Relaxed surfaces of TiPd3S4 (Pm-3n)

Miller indices refer to the conventional cell with roughly a = 6.4 Å. A slab's termination, or an adsorbate's site, needn't be the most stable one. Unless it was free, the lattice is the bulk crystal's, which may come from another functional.

A (310) slab (30 Pd, 40 S and 10 Ti atoms, net moment 0.5 μB), relaxed in PBEsol with the first 32 atoms held:
80
Lattice="6.4883 0 0 0 20.5178 0 0 0 25.4718" pbc="T T F"
Pd 0 12.824 10.941
Pd 3.244 17.953 10.941
S 1.622 1.026 11.454
S 4.866 1.026 11.454
Ti 3.244 6.155 11.454
S 1.622 11.285 11.454
S 4.866 11.285 11.454
Ti 0 16.414 11.454
Pd 3.244 14.875 11.967
Pd 0 20.005 11.967
Pd 1.622 3.078 12.479
Pd 4.866 3.078 12.479
S 1.622 8.207 12.479
S 4.866 8.207 12.479
S 1.622 18.466 12.479
S 4.866 18.466 12.479
Pd 0 6.668 12.992
Pd 3.244 11.798 12.992
Ti 3.244 0 13.505
S 1.622 5.129 13.505
S 4.866 5.129 13.505
Ti 0 10.259 13.505
S 1.622 15.388 13.505
S 4.866 15.388 13.505
Pd 3.244 8.72 14.018
Pd 0 13.85 14.018
S 1.622 2.052 14.531
S 4.866 2.052 14.531
S 1.622 12.311 14.531
S 4.866 12.311 14.531
Pd 1.622 17.44 14.531
Pd 4.866 17.44 14.531
S 1.786 13.096 7.872
S 4.702 13.096 7.872
S 1.539 0.425 8.177
S 4.95 0.425 8.177
S 1.666 10.106 8.265
S 4.822 10.106 8.265
Pd 0 11.74 8.329
Pd 1.781 15.29 8.503
Pd 4.707 15.29 8.503
Ti 3.244 19.171 8.572
Pd 0 19.272 8.815
Ti 3.244 11.62 9.114
S 1.601 17.537 9.239
S 4.887 17.537 9.239
Pd 3.244 4.978 9.259
S 1.736 6.871 9.735
S 4.752 6.871 9.735
Pd 3.244 0.906 9.765
Ti 0 1.612 9.825
S 1.473 3.658 10.132
S 5.015 3.658 10.132
Pd 0 5.435 10.143
Pd 1.695 9.154 10.382
Pd 4.793 9.154 10.382
S 1.42 14.646 10.624
S 5.069 14.646 10.624
Pd 0 0.462 14.908
Pd 3.244 5.675 15.036
Ti 0 4.312 15.085
S 1.416 9.178 15.359
S 5.072 9.178 15.359
S 1.73 19.573 15.45
S 4.758 19.573 15.45
Pd 3.244 3.138 15.82
Pd 0 7.34 15.881
Ti 3.244 13.449 16.147
Pd 3.244 0.546 16.409
S 1.454 5.592 16.522
S 5.035 5.592 16.522
Pd 1.416 11.176 16.527
Pd 5.073 11.176 16.527
Ti 0 18.311 16.55
S 1.538 16.509 16.727
S 4.95 16.509 16.727
Pd 3.244 18.228 16.801
Pd 0 14.665 16.97
S 1.613 13.137 17.717
S 4.876 13.137 17.717

A (110) slab (18 Pd, 24 S and 6 Ti atoms), relaxed in PBEsol with the first 22 atoms held:
48
Lattice="6.4883 0 0 0 9.1758 0 0 0 28.4637" pbc="T T F"
S 1.622 0 11.938
S 4.866 0 11.938
S 1.622 4.588 11.938
S 4.866 4.588 11.938
Pd 1.622 6.882 11.938
Pd 4.866 6.882 11.938
Pd 3.244 1.147 13.085
Pd 0 3.441 13.085
Ti 0 0 14.232
S 1.622 2.294 14.232
S 4.866 2.294 14.232
Ti 3.244 4.588 14.232
S 1.622 6.882 14.232
S 4.866 6.882 14.232
Pd 0 5.735 15.379
Pd 3.244 8.029 15.379
S 1.622 0 16.526
S 4.866 0 16.526
Pd 1.622 2.294 16.526
Pd 4.866 2.294 16.526
S 1.622 4.588 16.526
S 4.866 4.588 16.526
S 1.433 4.466 7.678
S 4.479 8.989 7.841
Pd 3.231 3.025 8.062
Pd 3.19 5.699 8.53
Pd 6.272 8.147 9.03
S 1.916 1.838 9.536
S 5.106 2.699 9.5
S 5.11 6.3 9.573
S 1.9 7.315 9.632
Ti 0.758 5.338 9.702
Ti 3.958 0.718 9.773
Pd 0.052 1.246 10.785
Pd 3.278 3.377 10.818
Pd 0.034 7.966 17.647
Pd 3.297 5.835 17.678
Ti 0.714 5.308 18.689
Ti 4 0.748 18.761
S 5.14 2.726 18.831
S 1.864 1.711 18.891
S 5.16 6.426 18.927
S 1.862 7.288 18.964
Pd 3.025 3.56 19.432
Pd 6.431 1.11 19.933
Pd 6.475 7.611 20.402
S 1.232 4.4 20.621
S 4.676 9.052 20.785

A (111) slab (36 Pd, 48 S and 12 Ti atoms, net moment 0.2 μB), relaxed in PBEsol with the first 34 atoms held:
96
Lattice="9.1758 0 0 0 15.893 0 0 0 25.9381" pbc="T T F"
Ti 4.588 2.649 11.096
Ti 0 10.595 11.096
S 2.294 1.324 12.033
S 6.882 1.324 12.033
Pd 8.029 3.311 12.033
S 0 5.298 12.033
Pd 2.294 5.298 12.033
S 4.588 5.298 12.033
Pd 8.029 7.284 12.033
S 2.294 9.271 12.033
S 6.882 9.271 12.033
Pd 3.441 11.258 12.033
S 0 13.244 12.033
S 4.588 13.244 12.033
Pd 6.882 13.244 12.033
Pd 3.441 15.231 12.033
Ti 0 0 12.969
Ti 4.588 7.947 12.969
Pd 5.735 0.662 13.906
S 0 2.649 13.906
Pd 2.294 2.649 13.906
S 4.588 2.649 13.906
Pd 5.735 4.635 13.906
S 2.294 6.622 13.906
S 6.882 6.622 13.906
Pd 1.147 8.609 13.906
S 0 10.595 13.906
S 4.588 10.595 13.906
Pd 6.882 10.595 13.906
Pd 1.147 12.582 13.906
S 2.294 14.569 13.906
S 6.882 14.569 13.906
Ti 0 5.298 14.842
Ti 4.588 13.244 14.842
S 1.495 14.556 7.796
S 8.943 2.154 8.076
S 6.817 14.507 8.086
S 4.718 10.933 8.303
Ti 8.819 15.773 8.327
S 7.293 6.511 8.353
Pd 8.325 12.774 8.435
Pd 2.806 0.473 8.537
S 2.05 6.176 8.544
Pd 6.684 2.059 8.64
Pd 2.476 10.53 8.62
S 0.186 10.687 8.606
S 4.367 2.223 8.746
Pd 8.016 8.729 8.667
Pd 3.638 4.476 8.801
Ti 5.144 12.963 9.644
Ti 9.17 6.2 9.66
S 4.355 15.249 9.876
S 2.743 12.271 10.003
Pd 5.865 5.937 10.139
Pd 5.768 9.979 10.126
Pd 1.092 13.924 10.056
Pd 0.935 1.861 10.165
S 6.649 3.779 10.22
Pd 2.373 7.806 10.214
S 7.132 11.83 10.202
Pd 6.661 15.653 10.155
S 2.411 3.646 10.444
S 4.688 7.928 10.39
S 0.146 8.287 10.435
S 8.965 15.775 10.572
S 0.211 0.118 15.366
S 9.03 7.606 15.503
S 4.488 7.965 15.548
S 6.765 12.247 15.494
S 2.044 4.063 15.736
Pd 6.803 8.087 15.724
S 2.526 12.114 15.718
Pd 2.514 0.24 15.783
Pd 3.408 5.914 15.812
Pd 3.311 9.956 15.799
Pd 8.241 14.032 15.773
Pd 8.084 1.969 15.882
S 6.433 3.622 15.935
S 4.821 0.644 16.062
Ti 4.032 2.93 16.294
Ti 0.006 9.693 16.278
Pd 5.537 11.417 17.137
S 4.809 13.67 17.192
S 8.989 5.206 17.332
Pd 6.7 5.363 17.319
Pd 1.16 7.164 17.271
Pd 2.492 13.834 17.298
S 7.126 9.717 17.395
Pd 6.37 15.42 17.401
Pd 0.851 3.119 17.504
Ti 0.357 0.12 17.611
S 4.458 4.96 17.635
S 1.883 9.382 17.585
S 2.359 1.386 17.852
S 0.233 13.739 17.862
S 7.681 1.337 18.142

A (221) slab (30 Pd, 40 S and 10 Ti atoms, net moment 0.6 μB), relaxed in PBEsol with the first 32 atoms held:
80
Lattice="9.1758 0 0 4.5879 13.7637 0 0 0 24.9731" pbc="T T F"
Pd 8.029 0.382 10.594
Pd 5.735 7.264 10.594
Ti 4.588 10.705 10.594
Pd 2.294 5.353 11.135
S 4.588 5.353 11.135
S 9.176 5.353 11.135
S 6.882 12.234 11.135
S 11.47 12.234 11.135
Ti 4.588 0 11.676
Pd 5.735 3.441 11.676
Pd 8.029 10.323 11.676
S 2.294 1.529 12.216
S 6.882 1.529 12.216
S 4.588 8.411 12.216
S 9.176 8.411 12.216
Pd 11.47 8.411 12.216
Ti 9.176 3.059 12.757
Pd 8.029 6.5 12.757
Pd 5.735 13.381 12.757
S 2.294 4.588 13.298
S 6.882 4.588 13.298
S 4.588 11.47 13.298
S 9.176 11.47 13.298
Pd 11.47 11.47 13.298
Pd 3.441 2.676 13.838
Ti 4.588 6.117 13.838
Pd 5.735 9.558 13.838
S 4.588 0.765 14.379
Pd 6.882 0.765 14.379
S 9.176 0.765 14.379
S 6.882 7.647 14.379
S 11.47 7.647 14.379
S 2.258 1.646 7.287
S 7.404 2.812 7.569
S 4.904 13.191 7.72
Pd 2.696 3.788 7.898
Ti 9.312 1.652 8.191
S 8.716 9.877 8.197
S 4.212 10.261 8.366
Pd 6.53 10.663 8.358
Pd 6.218 1.06 8.61
S 2.875 5.892 8.735
Pd 12.286 12.302 8.727
S 7.037 6.2 8.829
Pd 6.987 13.444 8.824
Pd 3.623 8.095 8.894
Ti 5 4.897 8.999
S 9.265 13.256 9.29
Pd 8.082 4.146 9.418
S 4.759 2.627 9.657
Pd 10.021 11.067 9.696
Ti 8.579 8.087 9.911
Pd 2.423 2.308 10.016
S 10.906 8.898 9.965
S 6.611 9.32 10.167
S 9.285 2.354 10.366
Pd 10.301 5.749 14.999
Pd 7.994 12.593 14.957
S 4.696 4.105 15.131
S 9.24 3.694 15.229
S 7.201 10.493 15.332
Pd 6.896 3.584 15.412
S 10.925 10.319 15.377
Ti 4.901 12.281 15.659
Pd 3.475 8.934 15.888
Pd 1.298 1.871 15.977
S 4.653 6.945 16.245
S 11.933 13.149 16.299
Ti 4.419 2.263 16.417
Ti 9.005 9.225 16.35
Pd 6.978 7.007 16.526
S 6.674 13.541 16.647
Pd 3.349 5.011 16.693
S 9.285 6.953 16.775
Pd 10.322 11.695 17.043
S 4.436 10.599 17.225
S 6.368 2.447 17.427
Pd 6.701 10.504 17.521
S 2.575 2.982 17.594
S 8.894 10.328 18.302
